Relaxed point defects in SbAsNa2Li4 (I41/amd)

Each is one defect in a periodic cell, named by the atoms that it adds and removes. Nearby atoms may have rearranged, and its site needn't be the most stable one. Unless it was free, the lattice is the bulk crystal's, which may come from another functional.

Na in place of one Sb atom (As10Li40Na21Sb9, charge +3, atomic moments summing to 0.3 μB), relaxed in r2SCAN:
80
Lattice="9.8986 3.2995 -6.6457 -3.2995 9.8986 -6.6457 9.8986 3.2995 6.6457" pbc="T T T"
Sb 6.596 9.954 -10.04
As 9.868 13.194 -10.042
Na 6.599 13.195 -9.939
Li 4.951 8.114 -8.296
Li 8.234 8.143 -8.315
Li 4.932 11.672 -8.305
Li 8.277 11.685 -8.304
Li 11.536 11.682 -8.301
Li 11.524 14.7 -8.308
Na 6.603 9.948 -6.782
Na 0.128 9.898 -6.728
Na 9.899 3.299 -6.644
As 6.649 6.594 -6.648
Na 9.899 6.725 -6.569
Sb 3.332 9.889 -6.649
Sb 9.908 9.929 -6.648
As 6.601 13.196 -6.648
As 13.201 13.244 -6.642
Na 3.3 6.597 -6.537
Na 9.847 13.199 -6.511
Li 5.079 5.009 -5.001
Li 1.525 8.189 -5.003
Li 11.736 8.231 -5.007
Li 5.084 8.26 -4.992
Li 8.104 8.274 -4.987
Li 5.089 11.521 -4.991
Li 8.123 11.526 -4.989
Li 11.682 11.545 -4.997
Li 14.662 11.56 -5.007
Li 11.653 14.827 -4.98
Li 7.928 5.133 -4.82
Li 11.884 5.125 -4.818
Li -1.326 8.058 -4.824
Li 14.512 14.669 -4.815
Na 3.391 3.37 -3.521
Na 3.208 9.827 -3.519
Na 10 9.818 -3.523
Na 16.398 9.974 -3.529
As 6.632 3.297 -3.396
Sb 9.902 6.54 -3.395
Sb 3.301 6.597 -3.321
As 6.602 9.929 -3.253
As 13.2 9.896 -3.325
Sb 9.842 13.193 -3.257
Na 0.072 6.507 -3.129
Na 6.529 6.692 -3.132
Na 13.277 6.694 -3.127
Na 13.121 13.094 -3.124
Li 1.838 1.97 -1.83
Li 17.971 8.585 -1.835
Li 4.765 11.224 -1.827
Li 8.427 11.213 -1.834
Li 4.977 1.796 -1.667
Li 4.964 4.811 -1.659
Li 8.222 4.811 -1.662
Li 11.567 4.818 -1.66
Li 8.267 8.35 -1.669
Li 11.555 8.379 -1.653
Li 1.711 4.821 -1.649
Li 4.891 8.376 -1.647
Li 14.863 8.432 -1.643
Li 11.534 11.357 -1.644
Na 9.898 6.546 -0.14
Na 3.3 6.597 -0.11
Na 16.371 6.596 -0.077
As 3.299 3.25 0.001
Sb 6.593 6.565 -0.005
Sb 13.168 6.603 -0.003
As 9.852 9.898 -0.013
Na 6.651 3.294 0.131
Na 6.602 9.77 0.073
Li 4.818 4.95 1.646
Li 4.847 1.662 1.662
Li 8.378 4.964 1.652
Li 11.412 4.977 1.655
Li 8.397 8.22 1.658
Li 11.411 8.234 1.651
Na 9.9 3.299 3.293
Sb 6.659 3.301 3.389
As 9.901 6.567 3.389

Na in place of one Sb atom (As10Li40Na21Sb9, charge +1, atomic moments summing to 0.2 μB), relaxed in r2SCAN:
80
Lattice="9.8986 3.2995 -6.6457 -3.2995 9.8986 -6.6457 9.8986 3.2995 6.6457" pbc="T T T"
Sb 6.595 9.883 -9.966
Na 6.605 13.19 -9.971
As 9.931 13.189 -9.944
Li 4.972 8.1 -8.284
Li 8.229 8.1 -8.315
Li 4.934 11.665 -8.305
Li 8.277 11.676 -8.302
Li 11.552 11.692 -8.292
Li 11.557 14.702 -8.306
Na 6.613 9.923 -6.761
Na 0.041 9.904 -6.737
As 6.645 6.569 -6.636
Na 9.891 6.635 -6.558
Sb 3.301 9.883 -6.645
Sb 9.914 9.897 -6.648
As 6.601 13.195 -6.649
As 13.229 13.239 -6.64
Na 3.3 6.598 -6.537
Na 9.874 13.21 -6.532
Li 5.109 4.987 -4.992
Li 1.495 8.213 -4.989
Li 8.104 8.242 -4.986
Li 11.715 8.211 -5.001
Li 5.09 8.25 -4.993
Li 5.077 11.525 -4.992
Li 8.126 11.528 -4.99
Li 11.692 11.561 -5.003
Li 14.685 11.573 -4.998
Li 11.695 14.823 -4.981
Li 8.016 5.039 -4.822
Li 11.792 5.014 -4.812
Li -1.421 8.174 -4.813
Li 14.616 14.753 -4.818
Na 3.369 3.35 -3.505
Na 9.974 9.846 -3.505
Na 3.223 9.855 -3.496
Na 16.425 9.942 -3.507
As 6.593 3.298 -3.324
Sb 3.303 6.598 -3.321
Sb 9.903 6.592 -3.333
As 6.597 9.887 -3.329
As 13.198 9.896 -3.325
Sb 9.895 13.193 -3.316
Na 6.556 6.676 -3.153
Na 0.044 6.527 -3.148
Na 13.248 6.667 -3.143
Na 13.157 13.117 -3.144
Li 1.727 1.887 -1.838
Li 18.071 8.476 -1.838
Li 4.859 11.328 -1.831
Li 8.336 11.304 -1.831
Li 4.944 1.794 -1.667
Li 1.685 4.794 -1.663
Li 4.952 4.802 -1.656
Li 8.227 4.817 -1.663
Li 11.571 4.82 -1.658
Li 4.914 8.408 -1.655
Li 8.273 8.389 -1.668
Li 11.518 11.378 -1.652
Li 11.539 8.389 -1.65
Li 14.878 8.412 -1.65
Na 3.3 6.596 -0.108
Na 9.887 6.569 -0.121
Na 16.46 6.591 -0.1
Na 0.008 0.003 -0.002
As 3.269 3.25 -0.011
Sb 6.587 6.594 -0.01
Sb 13.198 6.613 0.002
As 9.855 9.926 -0.015
Na 6.626 3.284 0.111
Na 6.61 9.86 0.094
Li 4.803 4.93 1.638
Li 11.398 8.251 1.641
Li 4.806 1.668 1.664
Li 8.372 4.966 1.651
Li 11.418 4.976 1.654
Li 8.396 8.255 1.657
Sb 6.584 3.308 3.31
Na 9.892 3.3 3.315
As 9.904 6.623 3.299

Na in place of one Sb atom (As10Li40Na21Sb9, charge -1, atomic moments summing to 0.8 μB), relaxed in r2SCAN:
80
Lattice="9.8986 3.2995 -6.6457 -3.2995 9.8986 -6.6457 9.8986 3.2995 6.6457" pbc="T T T"
Sb 6.588 9.88 -9.962
As 9.939 13.189 -9.925
Li 4.955 8.114 -8.293
Li 8.219 8.096 -8.306
Li 4.935 11.686 -8.324
Li 8.247 11.68 -8.325
Li 11.543 11.68 -8.296
Li 11.563 14.681 -8.301
Na -0.014 9.902 -6.797
Na 6.589 9.903 -6.755
As 6.55 6.626 -6.653
Sb 3.281 9.903 -6.653
Sb 9.886 9.879 -6.654
As 6.597 13.195 -6.652
As 13.165 13.15 -6.647
Na 3.295 6.598 -6.539
Na 9.892 6.584 -6.525
Na 9.89 13.187 -6.545
Li 5.102 4.966 -4.993
Li 1.487 8.236 -4.999
Li 5.079 8.245 -5.008
Li 8.081 8.226 -5.003
Li 11.708 8.216 -5.001
Li 5.078 11.55 -4.98
Li 8.104 11.533 -4.978
Li 11.68 11.553 -5.009
Li 14.683 11.573 -5
Li 11.697 14.821 -4.999
Li 8.018 4.998 -4.935
Li 11.773 4.997 -4.936
Li -1.43 8.201 -4.937
Li 14.618 14.796 -4.936
Na 3.341 3.327 -3.479
Na 9.895 3.299 -3.451
Na 3.247 9.869 -3.476
Na 9.936 9.857 -3.486
Na 16.454 9.931 -3.485
As 6.588 9.852 -3.378
Sb 9.909 13.191 -3.356
As 6.549 3.305 -3.281
Sb 3.293 6.598 -3.327
Sb 9.904 6.613 -3.311
As 13.195 9.896 -3.329
Na 0.019 6.551 -3.186
Na 6.569 6.648 -3.182
Na 13.232 6.633 -3.174
Na 6.596 13.191 -3.195
Na 13.158 13.158 -3.172
Li 4.927 1.817 -1.661
Li 1.695 1.874 -1.727
Li 1.661 4.793 -1.663
Li 4.943 4.812 -1.654
Li 8.242 4.817 -1.681
Li 11.557 4.802 -1.679
Li 4.928 8.408 -1.66
Li 8.27 8.4 -1.662
Li 11.542 8.383 -1.65
Li 14.868 8.411 -1.661
Li 18.096 8.474 -1.73
Li 4.887 11.323 -1.716
Li 8.302 11.32 -1.726
Li 11.518 11.381 -1.665
Na 3.296 6.597 -0.11
Na 9.902 6.593 -0.11
Na 16.5 6.601 -0.136
As 3.326 3.345 -0.006
Sb 6.6 6.617 -0.016
Sb 13.212 6.589 -0.009
As 9.94 9.869 -0.014
Na 6.6 3.308 0.098
Na 6.601 9.909 0.115
Li 4.795 1.669 1.643
Li 4.812 4.943 1.636
Li 11.406 8.247 1.635
Li 8.41 8.265 1.64
Li 8.389 4.957 1.667
Li 11.409 4.951 1.665
Sb 6.58 3.303 3.301
As 9.902 6.643 3.264
Na 9.895 3.3 6.641

Li in place of one As atom (As9Li41Na20Sb10, charge +3, atomic moments summing to 0.3 μB), relaxed in r2SCAN:
80
Lattice="9.8986 3.2995 -6.6457 -3.2995 9.8986 -6.6457 9.8986 3.2995 6.6457" pbc="T T T"
Na 6.601 13.197 -10.19
As 9.906 13.193 -9.969
Sb 6.595 9.938 -9.941
Li 4.702 11.509 -8.578
Li 8.484 11.499 -8.578
Li 4.888 8.137 -8.292
Li 8.25 8.101 -8.311
Li 11.531 11.624 -8.298
Li 11.562 14.718 -8.309
Na 6.59 9.794 -6.772
Na -0.028 9.908 -6.765
As 6.576 6.594 -6.655
Sb 3.315 9.957 -6.657
Li 6.606 13.192 -6.661
As 13.201 13.173 -6.652
Sb 9.839 9.914 -6.649
Na 3.299 6.598 -6.536
Na 9.886 6.571 -6.541
Na 9.997 13.188 -6.546
Li 5.105 4.972 -5.008
Li 8.092 4.952 -5.018
Li 11.696 4.967 -5.022
Li -1.493 8.239 -5.02
Li 1.493 8.227 -5.006
Li 8.115 8.235 -5
Li 11.699 8.234 -5.025
Li 5.028 8.261 -5.012
Li 11.657 11.489 -5.018
Li 14.693 11.559 -5.021
Li 11.694 14.844 -4.999
Li 14.7 14.831 -5.019
Li 4.899 11.315 -4.732
Li 8.283 11.295 -4.728
Sb 9.855 13.188 -3.362
As 6.591 3.304 -3.32
Na 3.438 3.384 -3.348
Na 0.088 6.462 -3.318
Sb 3.299 6.595 -3.331
Sb 9.905 6.557 -3.298
Na 6.509 6.732 -3.318
Na 13.298 6.73 -3.332
Na 3.165 9.805 -3.343
Na 10.027 9.797 -3.338
As 6.59 9.89 -3.338
As 13.196 9.897 -3.331
Na 16.372 9.997 -3.339
Na 13.096 13.067 -3.324
Li 8.015 4.997 -1.928
Li 11.8 4.986 -1.937
Li 4.936 1.783 -1.658
Li 1.674 4.791 -1.655
Li 4.928 8.402 -1.652
Li 8.247 8.393 -1.664
Li 1.654 1.804 -1.643
Li 4.963 4.867 -1.649
Li 11.608 8.358 -1.644
Li 14.86 8.4 -1.639
Li 18.13 8.396 -1.642
Li 4.941 11.388 -1.642
Li 8.263 11.4 -1.64
Li 11.534 11.392 -1.637
Na 3.299 6.599 -0.12
Na 16.525 6.587 -0.119
Na 9.905 6.694 -0.12
As 3.296 3.322 -0.008
Sb 13.181 6.539 -0.014
Sb 6.658 6.582 0
As 9.922 9.9 -0.009
Sb 6.598 13.196 -0.014
Na 6.504 3.307 0.107
Na 6.606 9.922 0.107
Li 4.841 5.011 1.628
Li 11.468 8.229 1.633
Li 8.38 8.261 1.643
Li 4.805 1.646 1.651
Li 8.211 5.191 1.914
Li 11.595 5.18 1.911
Sb 6.641 3.304 3.286
As 9.9 6.602 3.303
Na 9.897 3.299 3.519

Li in place of one As atom (As9Li41Na20Sb10, charge -1, atomic moments summing to 0.3 μB), relaxed in r2SCAN:
80
Lattice="9.8986 3.2995 -6.6457 -3.2995 9.8986 -6.6457 9.8986 3.2995 6.6457" pbc="T T T"
Na 6.599 13.194 -10.139
As 9.953 13.191 -10.061
Sb 6.596 9.833 -10.047
Li 4.921 11.664 -8.563
Li 8.292 11.638 -8.529
Li 4.96 8.149 -8.291
Li 8.241 8.138 -8.316
Li 11.499 11.681 -8.305
Li 11.486 14.705 -8.303
Na 6.639 10.005 -6.818
As 6.573 6.611 -6.652
Na 0.03 9.916 -6.733
Sb 9.909 9.914 -6.663
As 13.167 13.189 -6.661
Na 9.876 6.621 -6.576
Sb 3.366 9.953 -6.65
Li 6.595 13.194 -6.632
Na 3.298 6.599 -6.538
Na 9.75 13.164 -6.499
Li 5.072 4.951 -5.004
Li 8.091 4.966 -5.013
Li 11.7 4.973 -5.021
Li -1.494 8.221 -5.013
Li 1.527 8.248 -4.999
Li 5.099 8.297 -5.002
Li 8.12 8.294 -4.999
Li 11.681 8.253 -5.038
Li 14.714 11.539 -5.035
Li 11.656 11.552 -5.019
Li 11.64 14.819 -5.008
Li 14.694 14.825 -5.02
Li 8.105 11.449 -4.779
Li 5.123 11.451 -4.749
Na 3.365 3.325 -3.387
As 6.537 3.304 -3.423
Sb 9.904 6.651 -3.409
Na 3.238 9.867 -3.385
Na 9.98 9.87 -3.404
Na 16.416 9.925 -3.406
Na 0.033 6.525 -3.263
Sb 3.298 6.595 -3.346
Na 6.565 6.664 -3.261
Na 13.222 6.66 -3.27
As 13.199 9.897 -3.32
Na 13.174 13.137 -3.27
Sb 9.944 13.189 -3.272
As 6.597 9.817 -3.217
Li 8.205 4.848 -1.884
Li 11.576 4.832 -1.913
Li 5.011 1.794 -1.656
Li 4.996 4.81 -1.658
Li 8.256 8.355 -1.666
Li 18.118 8.404 -1.651
Li 8.276 11.396 -1.652
Li 1.671 1.799 -1.643
Li 1.659 4.821 -1.643
Li 11.535 8.349 -1.645
Li 4.943 8.373 -1.64
Li 14.828 8.372 -1.645
Li 4.93 11.394 -1.644
Li 11.568 11.42 -1.645
Na 9.858 6.488 -0.17
Na 3.299 6.598 -0.122
Na 16.467 6.578 -0.089
As 3.33 3.303 -0.011
Sb 13.131 6.544 -0.004
Sb 6.586 6.578 -0.009
As 9.926 9.886 -0.005
Na 6.744 3.33 0.145
Na 6.618 9.874 0.072
Li 4.857 1.667 1.644
Li 4.842 4.946 1.628
Li 8.376 8.201 1.645
Li 11.398 8.192 1.64
Li 8.39 5.049 1.863
Li 11.375 5.041 1.897
Sb 6.56 3.309 3.365
As 9.9 6.679 3.428
Na 9.898 3.303 3.476
Sb 9.899 3.301 6.637

Li in place of one Sb atom (As10Li41Na20Sb9, charge -2), relaxed in r2SCAN:
80
Lattice="9.8986 3.2995 -6.6457 -3.2995 9.8986 -6.6457 9.8986 3.2995 6.6457" pbc="T T T"
Sb 6.59 9.864 -9.942
As 9.963 13.189 -9.902
Li 4.969 8.093 -8.301
Li 8.232 8.067 -8.301
Li 4.961 11.703 -8.33
Li 8.235 11.694 -8.332
Li 11.568 11.691 -8.297
Li 11.589 14.69 -8.295
Na -0.059 9.894 -6.785
Na 6.594 9.889 -6.75
As 6.568 6.609 -6.645
Li -3.296 9.898 -6.645
Sb 3.289 9.908 -6.648
Sb 9.89 9.88 -6.649
As 6.601 13.195 -6.648
As 13.194 13.167 -6.644
Na 9.904 6.509 -6.516
Na 3.3 6.598 -6.537
Na 9.911 13.189 -6.547
Li 5.116 4.951 -4.978
Li 1.484 8.249 -4.984
Li 5.094 8.229 -4.992
Li 8.093 8.204 -4.997
Li 11.694 8.214 -4.983
Li 5.091 11.565 -4.967
Li 8.097 11.552 -4.969
Li 11.707 11.564 -4.991
Li 14.707 11.573 -4.984
Li 11.727 14.827 -4.993
Li 8.081 4.939 -4.942
Li 11.72 4.93 -4.938
Li -1.482 8.263 -4.938
Li 14.683 14.861 -4.941
Na 3.316 3.303 -3.472
Na 9.901 3.301 -3.523
Na 3.281 9.891 -3.466
Na 9.903 9.889 -3.479
Na 16.495 9.904 -3.481
As 6.594 9.846 -3.376
Sb 9.938 13.19 -3.363
As 6.54 3.305 -3.264
Sb 3.298 6.599 -3.326
Sb 9.907 6.63 -3.298
As 13.2 9.896 -3.326
Na 0.006 6.577 -3.182
Na 6.595 6.619 -3.178
Na 13.207 6.599 -3.17
Na 13.192 13.191 -3.17
Na 6.602 13.176 -3.13
Li 1.655 1.789 -1.714
Li 4.911 1.809 -1.658
Li 1.648 4.778 -1.666
Li 4.928 4.802 -1.657
Li 8.267 4.804 -1.687
Li 11.542 4.788 -1.683
Li 4.952 8.42 -1.662
Li 8.268 8.427 -1.654
Li 11.536 8.402 -1.66
Li 14.87 8.395 -1.671
Li 18.146 8.386 -1.718
Li 4.931 11.407 -1.705
Li 8.267 11.401 -1.701
Li 11.525 11.397 -1.673
Na 3.3 6.597 -0.11
Na 9.905 6.604 -0.106
Na 16.559 6.611 -0.139
As 3.308 3.328 -0.006
Sb 6.61 6.611 -0.003
Sb 13.21 6.588 0.002
As 9.933 9.885 -0.003
Na 6.589 3.308 0.093
Na 6.597 9.986 0.127
Li 8.406 8.289 1.645
Li 11.401 8.263 1.649
Li 4.776 1.664 1.651
Li 4.794 4.931 1.652
Li 8.408 4.932 1.682
Li 11.402 4.93 1.683
Sb 6.557 3.305 3.281
As 9.907 6.647 3.264

Li in place of one Sb atom (As10Li41Na20Sb9, charge +3, atomic moments summing to 0.3 μB), relaxed in r2SCAN:
80
Lattice="9.8986 3.2995 -6.6457 -3.2995 9.8986 -6.6457 9.8986 3.2995 6.6457" pbc="T T T"
Sb 6.598 9.955 -10.042
Na 6.599 13.195 -9.97
As 9.863 13.195 -10.047
Li 4.946 8.111 -8.301
Li 8.241 8.139 -8.311
Li 4.938 11.678 -8.304
Li 8.271 11.69 -8.305
Li 11.537 11.68 -8.304
Li 11.527 14.706 -8.302
Na 6.603 9.945 -6.783
Na 0.116 9.893 -6.725
As 6.65 6.594 -6.648
Na 9.904 6.712 -6.569
Sb 3.332 9.889 -6.649
Sb 9.906 9.929 -6.647
As 6.601 13.196 -6.649
As 13.202 13.246 -6.641
Na 3.3 6.597 -6.537
Na 9.85 13.199 -6.509
Li 5.078 5.004 -4.999
Li 1.526 8.194 -5
Li 11.73 8.235 -5.003
Li 5.081 8.26 -4.989
Li 8.109 8.27 -4.992
Li 5.094 11.526 -4.991
Li 8.118 11.532 -4.99
Li 11.684 11.54 -4.991
Li 14.668 11.555 -5.003
Li 11.657 14.834 -4.983
Li 7.948 5.114 -4.843
Li 11.864 5.106 -4.84
Li -1.345 8.074 -4.845
Li 14.532 14.689 -4.838
Na 3.381 3.364 -3.517
Na 3.216 9.835 -3.514
Na 9.982 9.829 -3.517
Na 16.415 9.965 -3.519
As 6.635 3.296 -3.4
Sb 9.9 6.538 -3.399
Sb 3.301 6.596 -3.321
As 13.2 9.896 -3.325
Na 6.601 13.197 -3.332
Sb 9.84 13.196 -3.253
As 6.602 9.933 -3.248
Na 0.064 6.515 -3.133
Na 6.54 6.683 -3.139
Na 13.267 6.679 -3.132
Na 13.133 13.111 -3.132
Li 1.822 1.951 -1.808
Li 17.99 8.565 -1.812
Li 4.782 11.244 -1.806
Li 8.406 11.233 -1.811
Li 4.974 1.792 -1.661
Li 1.705 4.821 -1.651
Li 4.964 4.813 -1.662
Li 8.227 4.805 -1.662
Li 11.561 4.813 -1.66
Li 8.259 8.355 -1.665
Li 11.56 8.381 -1.66
Li 4.898 8.374 -1.65
Li 14.858 8.426 -1.647
Li 11.538 11.363 -1.649
Na 9.898 6.548 -0.142
Na 3.3 6.597 -0.11
Na 16.383 6.603 -0.078
As 3.299 3.248 0.002
Sb 6.593 6.564 -0.003
Sb 13.168 6.604 -0.002
As 9.85 9.898 -0.014
Li 6.6 13.196 -0.003
Na 6.648 3.294 0.134
Na 6.595 9.782 0.076
Li 4.842 1.655 1.659
Li 4.816 4.955 1.653
Li 8.383 4.958 1.652
Li 11.408 4.972 1.654
Li 8.393 8.223 1.654
Li 11.412 8.235 1.653
Sb 6.662 3.3 3.392
As 9.901 6.562 3.393

Li in place of one Sb atom (As10Li41Na20Sb9, charge +1, atomic moments summing to 0.3 μB), relaxed in r2SCAN:
80
Lattice="9.8986 3.2995 -6.6457 -3.2995 9.8986 -6.6457 9.8986 3.2995 6.6457" pbc="T T T"
Sb 6.597 9.889 -9.97
Na 6.614 13.173 -10.033
As 9.934 13.19 -9.934
Li 4.964 8.103 -8.29
Li 8.236 8.102 -8.313
Li 4.946 11.669 -8.309
Li 8.273 11.68 -8.302
Li 11.547 11.689 -8.294
Li 11.554 14.706 -8.297
Na 6.612 9.922 -6.765
Na 0.026 9.898 -6.734
As 6.627 6.588 -6.632
Na 9.889 6.623 -6.564
Sb 3.302 9.887 -6.647
Sb 9.91 9.898 -6.643
As 6.6 13.195 -6.648
As 13.214 13.226 -6.632
Na 3.3 6.598 -6.536
Na 9.877 13.208 -6.53
Li 5.101 4.977 -4.999
Li 1.499 8.221 -4.988
Li 8.11 8.248 -4.994
Li 11.706 8.215 -5.006
Li 5.081 8.26 -4.987
Li 5.081 11.537 -4.99
Li 8.116 11.541 -4.984
Li 11.688 11.549 -4.995
Li 14.696 11.561 -4.992
Li 11.697 14.838 -4.992
Li 8.004 5.041 -4.873
Li -1.442 8.211 -4.869
Li 14.636 14.754 -4.87
Li 11.798 4.972 -4.847
Na 3.352 3.34 -3.492
Na 3.231 9.868 -3.478
Na 9.96 9.855 -3.487
Na 16.45 9.922 -3.481
Sb 9.9 6.555 -3.364
As 6.617 3.293 -3.346
Sb 3.306 6.599 -3.319
As 6.601 9.92 -3.299
As 13.193 9.895 -3.327
Sb 9.864 13.196 -3.289
Na 0.029 6.548 -3.173
Na 13.238 6.645 -3.163
Na 6.559 6.665 -3.166
Na 13.167 13.136 -3.163
Li 1.699 1.895 -1.811
Li 18.1 8.441 -1.781
Li 8.344 11.299 -1.778
Li 4.857 11.358 -1.775
Li 4.944 1.785 -1.66
Li 1.67 4.805 -1.669
Li 4.955 4.806 -1.661
Li 8.239 4.805 -1.669
Li 11.565 4.805 -1.659
Li 8.26 8.384 -1.658
Li 11.553 8.381 -1.66
Li 14.869 8.402 -1.651
Li 4.922 8.411 -1.645
Li 11.528 11.384 -1.65
Na 3.299 6.597 -0.109
Na 9.891 6.569 -0.124
Na 16.495 6.6 -0.115
Li 0.051 0.035 -0.002
As 3.263 3.249 -0.015
Sb 6.588 6.591 -0.013
Sb 13.195 6.608 -0.001
As 9.87 9.903 -0.024
Na 6.625 3.285 0.112
Na 6.608 9.891 0.113
Li 4.805 4.935 1.646
Li 11.401 8.247 1.642
Li 4.811 1.659 1.659
Li 8.377 4.959 1.652
Li 11.407 4.969 1.656
Li 8.391 8.252 1.652
Sb 6.586 3.3 3.31
As 9.901 6.623 3.295
Na 9.877 3.307 3.378

Li in place of one Sb atom (As10Li41Na20Sb9, charge -1, atomic moments summing to 0.3 μB), loosely relaxed in r2SCAN:
80
Lattice="9.8986 3.2995 -6.6457 -3.2995 9.8986 -6.6457 9.8986 3.2995 6.6457" pbc="T T T"
Sb 6.597 9.885 -9.945
As 9.929 13.193 -9.926
Li 4.96 8.104 -8.297
Li 8.24 8.083 -8.294
Li 4.952 11.691 -8.316
Li 8.245 11.686 -8.317
Li 11.552 11.683 -8.297
Li 11.571 14.694 -8.297
Na -0.04 9.895 -6.781
Na 6.597 9.893 -6.751
Sb 9.896 9.88 -6.65
As 6.569 6.606 -6.649
Sb 3.286 9.902 -6.649
As 6.601 13.195 -6.648
As 13.183 13.169 -6.644
Na 9.9 6.521 -6.516
Na 3.3 6.597 -6.535
Na 9.9 13.191 -6.543
Li 5.11 4.955 -4.987
Li 8.078 4.957 -4.95
Li 11.72 4.954 -4.951
Li 1.495 8.245 -4.99
Li 5.088 8.24 -4.998
Li 8.103 8.214 -5.004
Li 11.692 8.217 -4.993
Li 8.103 11.542 -4.977
Li 5.091 11.553 -4.978
Li 11.691 11.551 -4.996
Li 14.706 11.569 -4.996
Li 11.704 14.833 -4.996
Li -1.458 8.238 -4.947
Li 14.659 14.838 -4.948
Na 3.327 3.314 -3.458
Na 9.9 3.3 -3.505
Na 3.274 9.884 -3.455
Na 9.909 9.872 -3.459
Na 16.487 9.916 -3.47
As 6.597 9.857 -3.382
As 6.572 3.301 -3.283
Sb 3.3 6.597 -3.318
Sb 9.905 6.628 -3.278
As 13.2 9.897 -3.328
Sb 9.906 13.19 -3.346
Na 0.012 6.563 -3.193
Na 6.593 6.632 -3.196
Na 13.216 6.609 -3.189
Na 13.182 13.178 -3.185
Na 6.601 13.191 -3.144
Li 1.675 1.823 -1.701
Li 4.933 1.804 -1.656
Li 1.65 4.785 -1.656
Li 4.947 4.808 -1.655
Li 8.258 4.812 -1.677
Li 11.546 4.799 -1.674
Li 4.954 8.414 -1.655
Li 11.547 8.391 -1.653
Li 14.864 8.395 -1.663
Li 18.125 8.423 -1.704
Li 4.93 11.373 -1.694
Li 8.269 11.371 -1.695
Li 11.529 11.394 -1.664
Li 8.257 8.415 -1.647
Na 3.301 6.597 -0.111
Na 9.902 6.601 -0.111
Na 16.536 6.607 -0.133
As 3.318 3.323 -0.002
Sb 6.604 6.611 -0.004
Sb 13.213 6.59 -0.005
As 9.932 9.887 -0.007
Li 6.6 13.197 -0.004
Na 6.599 3.304 0.101
Na 6.599 9.973 0.126
Li 4.794 1.657 1.648
Li 4.808 4.943 1.648
Li 11.407 8.25 1.644
Li 8.399 8.275 1.637
Li 8.399 4.944 1.665
Li 11.408 4.945 1.667
Sb 6.593 3.303 3.301
As 9.902 6.628 3.272
